Relaxed surfaces of TlPb2Br5 (I4/mcm)

Miller indices refer to the conventional cell with roughly a = 8.3 Å, c = 14.2 Å. A slab's termination, or an adsorbate's site, needn't be the most stable one. Unless it was free, the lattice is the bulk crystal's, which may come from another functional.

A (001) slab (20 Br, 8 Pb and 4 Tl atoms), relaxed in r2SCAN+rVV10:
32
Lattice="8.3606 0 0 0 8.3606 0 0 0 28.463" pbc="T T F"
Tl 0 0 7.631
Br 5.543 1.237 8.729
Br 1.237 2.818 8.729
Br 7.123 5.543 8.729
Br 2.818 7.123 8.729
Br 4.18 4.18 10.62
Pb 2.844 1.379 10.709
Pb 6.982 2.844 10.709
Pb 1.379 5.517 10.709
Pb 5.517 6.982 10.709
Br 0 0 10.831
Br 5.455 1.315 12.685
Br 1.315 2.906 12.685
Br 7.046 5.455 12.685
Br 2.906 7.046 12.685
Tl 4.18 4.18 14.152
Tl 0 0 14.311
Br 2.866 1.275 15.778
Br 7.086 2.866 15.778
Br 1.275 5.495 15.778
Br 5.495 7.086 15.778
Br 4.18 4.18 17.632
Br 0 0 17.843
Pb 5.559 1.336 17.754
Pb 1.336 2.801 17.754
Pb 7.024 5.559 17.754
Pb 2.801 7.024 17.754
Br 2.943 1.363 19.734
Br 6.998 2.943 19.734
Br 1.363 5.418 19.734
Br 5.418 6.998 19.734
Tl 4.18 4.18 20.832

A (001) slab (20 Br, 8 Pb and 4 Tl atoms), relaxed in r2SCAN+rVV10 with the first 16 atoms held:
32
Lattice="8.3606 0 0 0 8.3606 0 0 0 26.9274" pbc="T T F"
Br 0 0 10.721
Pb 5.537 1.357 10.721
Pb 1.357 2.824 10.721
Br 4.18 4.18 10.721
Pb 7.004 5.537 10.721
Pb 2.824 7.004 10.721
Br 2.884 1.296 12.696
Br 7.064 2.884 12.696
Br 1.296 5.477 12.696
Br 5.477 7.064 12.696
Tl 0 0 14.231
Tl 4.18 4.18 14.231
Br 5.477 1.296 15.767
Br 1.296 2.884 15.767
Br 7.064 5.477 15.767
Br 2.884 7.064 15.767
Tl 0 0 7.589
Tl 4.18 4.18 7.589
Br 2.834 1.347 8.534
Br 7.014 2.834 8.534
Br 1.347 5.527 8.534
Br 5.527 7.014 8.534
Br 0 0 17.553
Br 4.18 4.18 17.553
Pb 2.829 1.351 17.923
Pb 7.009 2.829 17.923
Pb 1.351 5.532 17.923
Pb 5.532 7.009 17.923
Br 5.444 1.264 19.71
Br 1.264 2.917 19.71
Br 7.097 5.444 19.71
Br 2.917 7.097 19.71

A (101) slab (40 Br, 16 Pb and 8 Tl atoms), relaxed in r2SCAN+rVV10 with the first 26 atoms held:
64
Lattice="9.1788 0 0 -1.5635 14.8864 0 0 0 28.7877" pbc="T T F"
Pb 7.275 2.498 11.968
Pb 1.904 9.941 11.968
Br 5.764 4.986 12.27
Br 0.393 12.43 12.27
Tl 2.686 3.322 12.598
Tl 6.493 10.765 12.598
Br 2.234 6.792 12.926
Br 6.042 14.235 12.926
Pb -0.668 6.561 13.228
Pb 3.139 14.004 13.228
Br 8.786 3.441 14.29
Br 3.415 10.884 14.29
Br 5.371 1.948 14.394
Br 0 9.391 14.394
Br 1.956 0.455 14.497
Br 5.764 7.898 14.497
Pb 6.039 4.778 15.559
Pb 0.668 12.221 15.559
Br 3.137 4.547 15.862
Br 6.945 11.99 15.862
Tl 8.057 0.574 16.19
Tl 2.686 8.017 16.19
Br -0.393 6.352 16.518
Br 3.415 13.796 16.518
Pb 3.467 1.398 16.82
Pb 7.275 8.841 16.82
Br 0.199 0.165 7.168
Br 3.965 13.433 7.332
Br 0.194 5.92 7.357
Pb 0.626 2.903 8.379
Pb 4.412 10.663 8.419
Br 1.578 10.076 8.603
Br 6.949 2.706 8.698
Tl 6.43 5.955 9.235
Tl 0.975 13.463 9.151
Br 3.378 4.481 9.266
Br 7.171 11.806 9.297
Pb 5.893 14.43 9.261
Pb 1.737 6.844 9.588
Br 4.522 8.453 10.427
Br 0.782 1.149 10.726
Br 3.812 12.092 10.817
Br 4.584 0.889 10.915
Br 0.006 4.716 10.858
Br -0.826 8.346 10.906
Br 6.198 2.992 17.882
Br 5.365 6.623 17.93
Br 0.788 10.45 17.873
Br -0.004 14.134 17.97
Br 4.589 10.19 18.061
Br 0.849 2.886 18.361
Pb 3.634 4.495 19.199
Br 1.993 6.858 19.522
Pb 7.094 11.795 19.526
Br 5.815 14.419 19.491
Tl 8.12 5.384 19.553
Tl 2.832 12.762 19.636
Br 7.601 8.633 20.09
Br 3.793 1.263 20.185
Pb 0.96 0.676 20.369
Pb 4.746 8.436 20.409
Br 5.178 5.419 21.431
Br -0.158 12.793 21.455
Br 5.172 11.174 21.62

A (103) slab (60 Br, 24 Pb and 12 Tl atoms), relaxed in r2SCAN+rVV10 with the first 38 atoms held:
96
Lattice="14.9683 0 0 4.6698 16.0559 0 0 0 26.8113" pbc="T T F"
Br 3.045 6.471 11.294
Br 5.38 14.499 11.294
Br 9.405 0.268 11.433
Tl 12.904 0.6 11.363
Br 11.74 8.296 11.433
Tl 15.239 8.628 11.363
Pb 6.178 5.497 11.722
Pb 8.513 13.525 11.722
Br 15.516 2.844 12.07
Br 17.851 10.872 12.07
Br 4.253 3.117 12.385
Br 6.587 11.145 12.385
Br 7.957 3.389 12.699
Br 10.292 11.417 12.699
Pb 2.327 0.736 13.047
Pb 4.662 8.764 13.047
Br 14.068 5.965 13.337
Br 16.403 13.993 13.337
Tl 10.569 5.633 13.406
Tl 12.904 13.661 13.406
Br 7.794 7.79 13.475
Br 10.129 15.818 13.475
Pb 2.266 5.107 13.764
Pb 4.601 13.135 13.764
Br 11.57 2.338 14.112
Br 13.905 10.366 14.112
Br 14.551 0.121 14.427
Br 16.886 8.149 14.427
Br 4.898 5.932 14.741
Br 7.233 13.96 14.741
Pb 14.203 3.163 15.089
Pb 16.538 11.191 15.089
Br 8.674 0.481 15.379
Tl 5.899 2.638 15.448
Br 11.009 8.509 15.379
Tl 8.234 10.666 15.448
Br 2.401 2.305 15.517
Br 4.736 10.333 15.517
Br 10.233 4.653 7.079
Br 12.387 12.641 7.139
Tl 9.795 14.566 7.644
Br 7.44 0.769 7.984
Pb 13.231 3.336 7.955
Br 9.82 8.878 8.021
Pb 15.545 11.395 7.982
Br 11.124 1.031 8.074
Br 13.518 9.066 8.135
Br 15.039 1.395 8.707
Br 17.357 9.467 8.679
Br 14.768 5.575 8.877
Br 17.109 13.637 8.922
Pb 11.643 6.818 8.971
Pb 14.088 14.863 9.006
Br 8.374 12.042 9.198
Pb 9.272 3.124 9.26
Br 6.061 3.908 9.28
Pb 11.619 10.957 9.398
Tl 2.388 3.592 9.511
Tl 4.737 11.566 9.526
Br 3.632 0.343 9.98
Br 5.902 8.367 10.053
Br 8.959 6.09 10.38
Br 11.281 14.117 10.393
Br 11.95 3.77 10.53
Br 14.314 11.826 10.565
Pb 8.555 9.097 10.942
Pb 6.3 1.197 10.998
Pb 16.457 15.653 15.816
Pb 14.132 7.479 15.866
Br 10.726 12.875 16.243
Br 8.408 4.796 16.287
Br 12.172 5.156 16.432
Br 14.519 13.176 16.418
Br 15.968 5.43 16.754
Br 18.261 13.509 16.837
Tl 3.722 7.481 17.297
Tl 6.062 15.611 17.29
Pb 12.532 10.688 17.41
Br 13.457 1.757 17.533
Pb 10.325 2.823 17.555
Br 15.853 9.866 17.612
Pb 10.293 7.21 17.839
Pb 12.555 15.311 17.808
Br 6.987 7.825 17.94
Br 9.35 15.909 17.887
Br 4.541 4.422 18.095
Br 6.881 12.542 18.142
Br 9.907 10.119 18.666
Br 7.648 2.042 18.75
Br 12.933 7.976 18.79
Pb 9.456 13.174 18.823
Br 15.28 15.9 18.826
Pb 7.094 5.115 18.864
Tl 16.012 12.749 19.168
Br 10.335 4.63 19.734
Br 12.789 12.522 19.67

A (112) slab (30 Br, 12 Pb and 6 Tl atoms), relaxed in r2SCAN+rVV10 with the first 19 atoms held:
48
Lattice="9.1788 0 0 0 11.8237 0 0 0 27.7916" pbc="T T F"
Br 3.415 1.123 11.537
Br 3.415 4.789 11.537
Pb 0.668 2.956 11.732
Br 6.945 2.956 12.113
Br 0 0 12.526
Br 0 5.912 12.526
Br 2.234 8.868 12.939
Pb 8.511 8.868 13.32
Br 5.764 7.035 13.515
Br 5.764 10.701 13.515
Br 0.788 2.956 14.657
Tl 2.686 0 14.787
Pb 7.275 1.037 14.787
Pb 7.275 4.874 14.787
Tl 2.686 5.912 14.787
Br 4.583 2.956 14.917
Br 8.786 7.035 16.059
Br 8.786 10.701 16.059
Pb 6.039 8.868 16.255
Pb 4.246 8.868 7.412
Br 1.491 8.868 7.583
Br 3.834 5.937 7.928
Br 3.834 11.799 7.928
Br 6.074 2.956 8.594
Br 0.304 1.13 9.026
Br 0.304 4.782 9.026
Pb 3.382 2.956 9.069
Pb 1.848 6.894 10.117
Pb 1.848 10.841 10.117
Br 4.58 8.868 10.15
Tl 6.497 0.137 10.312
Tl 6.497 5.775 10.312
Br 8.371 8.868 10.382
Br 3.113 8.868 16.663
Br 5.383 5.945 16.996
Br 5.383 11.79 16.996
Br 7.564 2.956 17.595
Br 1.935 1.054 18.097
Br 1.935 4.858 18.097
Pb 4.617 2.956 18.225
Tl 8.049 5.994 19.1
Tl 8.049 11.742 19.1
Pb 3.49 6.937 19.158
Br 6.246 8.868 19.215
Pb 3.49 10.799 19.158
Br 1.202 8.868 19.973
Br 5.108 1.054 20.504
Br 5.108 4.858 20.504

A (102) slab (40 Br, 16 Pb and 8 Tl atoms), relaxed in r2SCAN+rVV10 with the first 28 atoms held:
64
Lattice="8.3606 0 0 0 21.8358 0 0 0 24.2302" pbc="T T F"
Br 7.064 5.454 10.092
Br 1.296 16.372 10.092
Br 2.884 0.278 10.429
Br 5.477 11.196 10.429
Tl 0 2.258 10.771
Br 4.18 7.717 10.771
Tl 0 13.176 10.771
Br 4.18 18.635 10.771
Br 2.884 4.238 11.113
Br 5.477 15.156 11.113
Br 1.296 9.98 11.45
Br 7.064 20.898 11.45
Pb 1.357 6.678 11.643
Pb 7.004 17.596 11.643
Pb 5.537 5.554 12.587
Pb 2.824 16.472 12.587
Br 5.477 2.253 12.78
Br 2.884 13.171 12.78
Br 7.064 7.994 13.117
Br 1.296 18.912 13.117
Br 0 4.516 13.459
Tl 4.18 9.975 13.459
Br 0 15.434 13.459
Tl 4.18 20.893 13.459
Br 1.296 1.037 13.802
Br 7.064 11.955 13.802
Br 2.884 6.778 14.138
Br 5.477 17.696 14.138
Br 5.265 8.619 7.32
Br 3.096 19.537 7.32
Pb 2.792 1.138 7.633
Pb 5.568 12.056 7.633
Br 1.395 3.486 7.83
Br 6.965 14.403 7.83
Br 0.033 10.815 7.961
Br 8.328 21.733 7.961
Tl 4.091 5.299 8.349
Tl 4.269 16.217 8.349
Br 5.363 2.191 8.378
Br 1.313 7.355 8.44
Br 2.997 13.108 8.378
Br 7.048 18.273 8.44
Pb 2.705 9.861 8.982
Pb 5.655 20.779 8.982
Pb 7.037 8.699 9.568
Pb 1.324 19.617 9.568
Pb 2.856 3.534 14.662
Pb 5.504 14.452 14.662
Pb 6.886 2.371 15.249
Pb 1.475 13.289 15.249
Br 5.493 4.877 15.79
Br 2.867 15.795 15.79
Tl 8.272 6.934 15.881
Br 1.183 10.042 15.853
Tl 0.089 17.852 15.881
Br 7.178 20.96 15.853
Br 4.213 1.417 16.269
Br 4.148 12.335 16.269
Br 5.575 8.747 16.401
Br 2.785 19.665 16.401
Pb 1.388 0.176 16.598
Pb 6.972 11.094 16.598
Br 1.085 3.613 16.91
Br 7.276 14.531 16.91

A (213) slab (40 Br, 16 Pb and 8 Tl atoms), relaxed in r2SCAN+rVV10 with the first 19 atoms held:
64
Lattice="9.1788 0 0 3.8076 18.303 0 0 0 26.6605" pbc="T T F"
Br 5.764 10.125 11.142
Tl 2.686 5.17 11.192
Br 9.179 17.186 11.922
Br 8.786 5.944 12.702
Tl 2.686 10.898 12.652
Pb 7.275 11.904 12.909
Br 7.605 1.645 13.053
Br 5.764 18.029 13.158
Pb 6.039 7.671 13.344
Br 9.967 13.795 13.257
Pb 4.703 1.551 13.421
Br 5.371 4.611 13.383
Br 4.583 13.73 13.509
Br 8.786 9.496 13.608
Br 3.137 7.578 13.713
Pb 7.275 15.622 13.857
Br 1.956 3.279 14.064
Tl 11.864 16.627 14.113
Br 5.371 10.34 14.844
Br 5.908 15.129 7.22
Br 9.544 13.303 7.262
Br 9.168 0.041 7.392
Br 8.289 9.252 7.617
Pb 9.597 2.975 7.678
Pb 3.234 15.32 7.814
Br 6.859 2.968 7.86
Pb 10.748 10.812 8.108
Br 9.402 16.956 8.223
Tl 6.597 12.191 8.424
Br 9.303 5.67 8.925
Br 3.445 12.798 9.473
Pb 7.126 0.465 9.786
Tl 6.448 17.638 9.839
Br 2.249 8.552 10.102
Br 5.745 6.569 10.216
Br 0.755 2.272 10.331
Pb 8.53 8.215 10.357
Pb 9.807 14.548 10.437
Br 4.541 2.25 10.505
Br 9.249 11.465 10.46
Br 3.423 16.31 10.544
Br 6.938 14.41 10.775
Pb 7.212 4.208 11
Tl 8.056 3.92 15.618
Br 8.833 17.406 15.563
Pb 3.221 4.99 15.969
Br 11.119 11.147 16.05
Br 7.573 13.056 15.986
Br 6.188 6.904 16.202
Br 5.398 16.087 16.246
Br 5.019 2.658 16.442
Pb 2.222 1.025 16.543
Pb 3.474 8.839 16.621
Br 8.497 0.648 16.683
Pb 4.534 12.896 16.676
Br 10.203 7.09 16.847
Tl 8.059 9.651 16.816
Br 11.245 14.815 17.075
Br 1.575 3.53 17.842
Tl 8.039 15.437 18.13
Br 4.991 10.54 18.496
Pb 3.818 16.588 18.597
Br 6.364 18.2 19.161
Br 5.218 14.192 19.383
